Relaxed structures: P63mc MoN(10-11) on Im-3m Ta(110)

2 cells of MoN(10-11) on 11 of Ta(110), with [1-210] along [1-13]; the film is strained by +2.8% and −4.7% in the plane and +1.1% along its normal. The learned potential PET-MAD placed the film on the substrate, for up to three pairs of terminations. DFT then relaxed up to 6 Å on each side of the interface, with the rest of the substrate held and the rest of the film rigid, and the same atoms of each slab alone.

The strained slab of P63mc MoN(10-11) alone (64 Mo and 64 N atoms), relaxed in r2SCAN+rVV10:
128
Lattice="0.9509 5.3791 0 -15.2144 2.6896 0 0 0 26.88" pbc="T T F"
N -1.631 1.228 6.603
N -9.252 2.577 6.597
N -1.169 3.921 6.597
N -8.763 5.263 6.603
Mo -3.874 1.623 6.992
N -5.963 1.993 7.043
Mo 0.083 2.323 7.014
Mo -11.475 2.971 6.997
Mo -7.529 3.648 7.011
Mo -3.391 4.316 6.997
Mo 0.554 4.993 7.011
Mo -11.005 5.657 6.992
N -13.094 6.027 7.043
Mo -7.049 6.358 7.014
N -13.574 3.341 7.051
N -5.491 4.686 7.052
N -3.085 2.866 8.493
N -10.689 4.222 8.496
N -2.607 5.567 8.496
N -10.217 6.901 8.493
Mo -5.203 3.25 8.599
Mo -12.813 4.589 8.605
Mo -4.731 5.934 8.605
Mo -12.335 7.285 8.599
Mo -1.61 1.229 8.672
Mo -9.218 2.566 8.672
Mo -1.135 3.911 8.672
Mo -8.742 5.263 8.672
N 0.238 2.287 9.08
N -7.37 3.629 9.069
N 0.713 4.974 9.069
N -6.894 6.322 9.08
N -5.155 1.855 10.283
N -12.726 3.187 10.288
N -4.644 4.532 10.288
N -12.287 5.889 10.283
Mo -7.289 2.243 10.726
Mo -3.278 2.868 10.687
Mo -14.906 3.565 10.729
Mo -10.88 4.287 10.702
Mo -6.823 4.91 10.729
Mo -2.797 5.632 10.702
Mo -14.42 6.277 10.726
Mo -10.41 6.902 10.687
N -9.456 2.617 10.839
N -1.374 3.962 10.839
N -1.821 1.261 10.874
N -8.953 5.295 10.874
N -6.446 3.469 12.29
N -14.059 4.809 12.264
N -5.977 6.154 12.264
N -13.578 7.503 12.29
Mo -5.005 1.841 12.417
Mo -0.982 2.545 12.383
Mo -12.608 3.145 12.408
Mo -8.607 3.816 12.4
Mo -4.525 4.49 12.408
Mo -0.524 5.161 12.4
Mo -12.136 5.876 12.417
Mo -8.114 6.579 12.383
N -3.128 2.876 12.83
N -10.755 4.222 12.85
N -2.673 5.567 12.85
N -10.26 6.91 12.83
N -0.906 1.109 14.025
N -8.038 5.143 14.025
N -8.474 2.428 14.052
N -0.391 3.773 14.052
Mo -3.038 1.508 14.496
Mo -10.649 2.787 14.488
Mo -6.628 3.55 14.476
Mo -2.566 4.132 14.488
Mo -14.237 4.81 14.458
Mo -10.17 5.542 14.496
Mo -6.154 6.154 14.458
Mo -13.759 7.584 14.476
N -5.203 1.871 14.581
N -12.778 3.196 14.604
N -4.695 4.541 14.604
N -12.335 5.906 14.581
N -2.182 2.714 16.026
N -9.795 4.06 15.999
N -1.712 5.405 15.999
N -9.313 6.748 16.026
Mo -4.355 3.075 16.144
Mo -11.948 4.465 16.13
Mo -3.865 5.81 16.13
Mo -11.487 7.109 16.144
Mo -0.727 1.076 16.173
Mo -8.321 2.412 16.17
Mo -0.239 3.757 16.17
Mo -7.859 5.11 16.173
N -6.478 3.475 16.62
N -14.083 4.818 16.614
N -6 6.163 16.614
N -13.609 7.51 16.62
N -4.275 1.696 17.837
N -11.892 3.048 17.821
N -3.809 4.392 17.821
N -11.407 5.731 17.837
Mo -2.422 2.77 18.184
Mo -10.031 4.091 18.176
Mo -1.948 5.436 18.176
Mo -9.554 6.804 18.184
Mo -6.435 2.076 18.332
Mo -14.043 3.433 18.332
Mo -5.96 4.778 18.332
Mo -13.566 6.111 18.332
N -0.961 1.113 18.357
N -8.562 2.454 18.36
N -0.479 3.799 18.36
N -8.092 5.147 18.357
N -5.624 3.325 19.817
N -13.229 4.671 19.829
N -5.146 6.015 19.829
N -12.756 7.359 19.817
Mo -4.07 1.655 19.873
Mo -0.182 2.362 19.867
Mo -11.68 3.012 19.869
Mo -7.783 3.709 19.861
Mo -3.598 4.357 19.869
Mo 0.3 5.053 19.861
Mo -11.202 5.69 19.873
Mo -7.314 6.396 19.867
N -2.365 2.748 20.278
N -9.963 4.093 20.27
N -1.881 5.438 20.27
N -9.496 6.782 20.278
